Relaxed structures: P63/mmc NbSe2(0001) on P-3c1 Mg4Nb2O9(0001)

9 cells of NbSe2(0001) on 4 of Mg4Nb2O9(0001), with [2-1-10] along [11-20]; the film is strained by −1.2% and −1.2% in the plane and +0.6% along its normal. The learned potential PET-MAD placed the film on the substrate, for up to three pairs of terminations. DFT then relaxed up to 6 Å on each side of the interface, with the rest of the substrate held and the rest of the film rigid, and the same atoms of each slab alone.

The interface (48 Mg, 42 Nb, 108 O and 36 Se atoms), relaxed in r2SCAN+rVV10:
234
Lattice="10.2757 0 0 -5.1378 8.899 0 0 0 44.8" pbc="T T F"
Mg -0.002 2.964 6.555
Mg 5.136 2.964 6.555
Mg -2.571 7.414 6.555
Mg 2.567 7.414 6.555
O 1.679 0.129 6.903
O 6.816 0.129 6.903
O 4.184 1.386 6.9
O 9.321 1.386 6.9
O 1.841 2.925 6.904
O 6.979 2.925 6.904
O -0.89 4.578 6.903
O 4.247 4.578 6.903
O 1.615 5.835 6.9
O 6.753 5.835 6.9
O -0.728 7.375 6.904
O 4.41 7.375 6.904
Nb 2.567 4.447 7.718
Nb 7.705 4.447 7.718
Nb -0.002 8.896 7.718
Nb 5.136 8.896 7.718
Mg 2.568 1.481 8.289
Mg 7.705 1.481 8.289
Mg -0.001 5.93 8.289
Mg 5.137 5.93 8.289
O 0.744 1.305 9.216
O 5.882 1.305 9.216
O -1.814 3.15 9.219
O 3.324 3.15 9.219
O 1.064 4.442 9.217
O 6.201 4.442 9.217
O -1.825 5.754 9.216
O 3.313 5.754 9.216
O -4.383 7.6 9.219
O 0.755 7.6 9.219
O -1.505 8.891 9.217
O 3.633 8.891 9.217
Mg -0.001 2.966 10.083
Mg 5.137 2.966 10.083
Mg -2.57 7.416 10.083
Mg 2.568 7.416 10.083
Nb 0 0 10.726
Nb 5.138 0 10.726
Nb -2.569 4.449 10.726
Nb 2.569 4.449 10.726
O -0.747 1.55 11.537
O 4.391 1.55 11.537
O 1.6 3.028 11.537
O 6.738 3.028 11.537
O -0.853 4.321 11.537
O 4.285 4.321 11.537
O -3.316 5.999 11.537
O 1.822 5.999 11.537
O -0.969 7.477 11.537
O 4.169 7.477 11.537
O -3.422 8.771 11.537
O 1.716 8.771 11.537
Mg 2.569 1.483 12.486
Mg 7.707 1.483 12.486
Mg 0 5.933 12.486
Mg 5.138 5.933 12.486
Mg 0 2.966 12.942
Mg 5.138 2.966 12.942
Mg -2.569 7.416 12.942
Mg 2.569 7.416 12.942
O 3.422 0.128 13.891
O 8.56 0.128 13.891
O 0.969 1.422 13.891
O 6.107 1.422 13.891
O 3.316 2.9 13.891
O 8.454 2.9 13.891
O 0.853 4.578 13.891
O 5.991 4.578 13.891
O -1.6 5.871 13.891
O 3.538 5.871 13.891
O 0.747 7.349 13.891
O 5.885 7.349 13.891
Nb 0 0 14.69
Nb 5.138 0 14.69
Nb -2.569 4.449 14.69
Nb 2.569 4.449 14.69
Mg 2.569 1.483 15.382
Mg 7.707 1.483 15.382
Mg 0 5.933 15.382
Mg 5.138 5.933 15.382
O 1.491 0 16.199
O 6.629 0 16.199
O -0.746 1.291 16.199
O 4.392 1.291 16.199
O 1.823 3.158 16.199
O 6.961 3.158 16.199
O -1.078 4.449 16.199
O 4.06 4.449 16.199
O -3.314 5.741 16.199
O 1.823 5.741 16.199
O -0.746 7.608 16.199
O 4.392 7.608 16.199
Mg 0 2.966 17.016
Mg 5.138 2.966 17.016
Mg -2.569 7.416 17.016
Mg 2.569 7.416 17.016
Nb 0 0 17.707
Nb 5.138 0 17.707
Nb -2.569 4.449 17.707
Nb 2.569 4.449 17.707
O 0.747 1.55 18.507
O 5.885 1.55 18.507
O -1.6 3.028 18.507
O 3.538 3.028 18.507
O 0.853 4.321 18.507
O 5.991 4.321 18.507
O -1.822 5.999 18.507
O 3.316 5.999 18.507
O -4.169 7.477 18.507
O 0.969 7.477 18.507
O -1.716 8.771 18.507
O 3.422 8.771 18.507
Mg 2.569 1.483 19.456
Mg 7.707 1.483 19.456
Mg 0 5.933 19.456
Mg 5.138 5.933 19.456
Mg 0 2.966 19.912
Mg 5.138 2.966 19.912
Mg -2.569 7.416 19.912
Mg 2.569 7.416 19.912
O 1.716 0.128 20.86
O 6.853 0.128 20.86
O 4.169 1.422 20.86
O 9.307 1.422 20.86
O 1.822 2.9 20.86
O 6.96 2.9 20.86
O -0.853 4.578 20.86
O 4.285 4.578 20.86
O 1.6 5.871 20.86
O 6.738 5.871 20.86
O -0.747 7.349 20.86
O 4.391 7.349 20.86
Nb 5.137 0.002 21.669
Nb -2.568 4.45 21.668
Nb 2.569 4.449 21.67
Nb 5.137 8.898 21.669
Mg 2.571 1.481 22.33
Mg 7.707 1.482 22.324
Mg -0.001 5.932 22.33
Mg 5.138 5.934 22.33
O 0.753 1.304 23.18
O 5.889 1.302 23.17
O -1.816 3.148 23.171
O 3.324 3.15 23.175
O 1.066 4.445 23.175
O 6.201 4.449 23.18
O -1.827 5.759 23.172
O 3.317 5.753 23.176
O -4.373 7.602 23.173
O 0.756 7.595 23.18
O -1.504 8.887 23.172
O 3.636 8.898 23.171
Mg -0.001 2.968 24.133
Mg 5.136 2.963 24.132
Mg -2.568 7.416 24.145
Mg 2.573 7.414 24.134
Nb 0.006 0.005 24.67
Nb 2.568 4.449 24.676
Nb 7.7 4.45 24.669
Nb 0.006 8.889 24.669
O 4.389 1.514 25.45
O -0.738 1.51 25.492
O 1.631 3.051 25.496
O 6.764 3.057 25.491
O -0.88 4.341 25.451
O 4.247 4.334 25.496
O -3.297 5.962 25.512
O 1.826 5.96 25.498
O -0.943 7.509 25.512
O 4.205 7.486 25.451
O -3.462 8.778 25.513
O 1.681 8.781 25.494
Mg 2.57 1.481 25.971
Mg 7.706 1.485 25.962
Mg -0.003 5.935 25.974
Mg 5.145 5.927 25.971
Se -2.595 7.452 28.542
Se 0.854 1.529 28.59
Se 4.234 1.534 28.601
Se -0.847 4.5 28.606
Se 2.547 4.483 28.575
Se 5.947 4.495 28.593
Se 0.838 7.418 28.592
Se 4.255 7.423 28.601
Se 7.681 1.517 28.679
Nb 2.546 0.456 30.289
Nb 5.871 0.46 30.271
Nb 9.497 0.471 30.274
Nb 0.87 3.5 30.284
Nb 4.231 3.507 30.286
Nb 7.695 3.611 30.27
Nb 2.552 6.428 30.285
Nb -0.965 6.514 30.287
Nb 6.034 6.502 30.289
Se 7.679 1.519 31.844
Se -0.858 4.491 31.945
Se 5.96 4.489 31.945
Se 0.837 7.43 31.947
Se 0.849 1.523 31.951
Se 4.247 1.526 31.951
Se 2.547 4.482 31.984
Se 4.258 7.431 31.954
Se -2.594 7.451 32.022
Se -0.886 2.507 34.988
Se 2.539 2.507 34.988
Se 5.965 2.507 34.988
Se -2.598 5.474 34.988
Se 0.827 5.474 34.988
Se 4.252 5.474 34.988
Se -4.311 8.44 34.988
Se -0.886 8.44 34.988
Se 2.539 8.44 34.988
Nb 2.54 0.527 36.651
Nb 5.965 0.527 36.651
Nb 9.39 0.527 36.651
Nb 0.827 3.493 36.651
Nb 4.253 3.493 36.651
Nb 7.678 3.493 36.651
Nb -0.885 6.459 36.651
Nb 2.54 6.459 36.651
Nb 5.965 6.459 36.651
Se -0.888 2.503 38.335
Se 2.537 2.503 38.335
Se 5.962 2.503 38.335
Se -2.601 5.47 38.335
Se 0.825 5.47 38.335
Se 4.25 5.47 38.335
Se -4.313 8.436 38.335
Se -0.888 8.436 38.335
Se 2.537 8.436 38.335

The strained slab of P63/mmc NbSe2(0001) alone (18 Nb and 36 Se atoms), relaxed in r2SCAN+rVV10:
54
Lattice="10.2757 0 0 -5.1378 8.899 0 0 0 23.04" pbc="T T F"
Se 0.83 1.515 6.704
Se 4.255 1.515 6.704
Se 7.68 1.515 6.704
Se -0.883 4.481 6.704
Se 2.542 4.481 6.704
Se 5.968 4.481 6.704
Se -2.596 7.448 6.704
Se 0.83 7.448 6.704
Se 4.255 7.448 6.704
Nb 2.543 0.525 8.39
Nb 5.968 0.525 8.39
Nb 9.393 0.525 8.39
Nb 0.83 3.492 8.39
Nb 4.255 3.492 8.39
Nb 7.681 3.492 8.39
Nb -0.882 6.458 8.39
Nb 2.543 6.458 8.39
Nb 5.968 6.458 8.39
Se 0.83 1.513 10.053
Se 4.255 1.513 10.053
Se 7.68 1.513 10.053
Se -0.883 4.479 10.053
Se 2.543 4.479 10.053
Se 5.968 4.479 10.053
Se -2.595 7.446 10.053
Se 0.83 7.446 10.053
Se 4.255 7.446 10.053
Se -0.895 2.515 12.989
Se 2.53 2.515 12.989
Se 5.955 2.515 12.989
Se -2.608 5.481 12.989
Se 0.818 5.481 12.989
Se 4.243 5.481 12.989
Se -4.32 8.448 12.989
Se -0.895 8.448 12.989
Se 2.53 8.448 12.989
Nb 2.531 0.534 14.653
Nb 5.956 0.534 14.653
Nb 9.381 0.534 14.653
Nb 0.818 3.501 14.653
Nb 4.243 3.501 14.653
Nb 7.668 3.501 14.653
Nb -0.895 6.467 14.653
Nb 2.531 6.467 14.653
Nb 5.956 6.467 14.653
Se -0.898 2.511 16.336
Se 2.528 2.511 16.336
Se 5.953 2.511 16.336
Se -2.61 5.477 16.336
Se 0.815 5.477 16.336
Se 4.24 5.477 16.336
Se -4.323 8.444 16.336
Se -0.898 8.444 16.336
Se 2.528 8.444 16.336
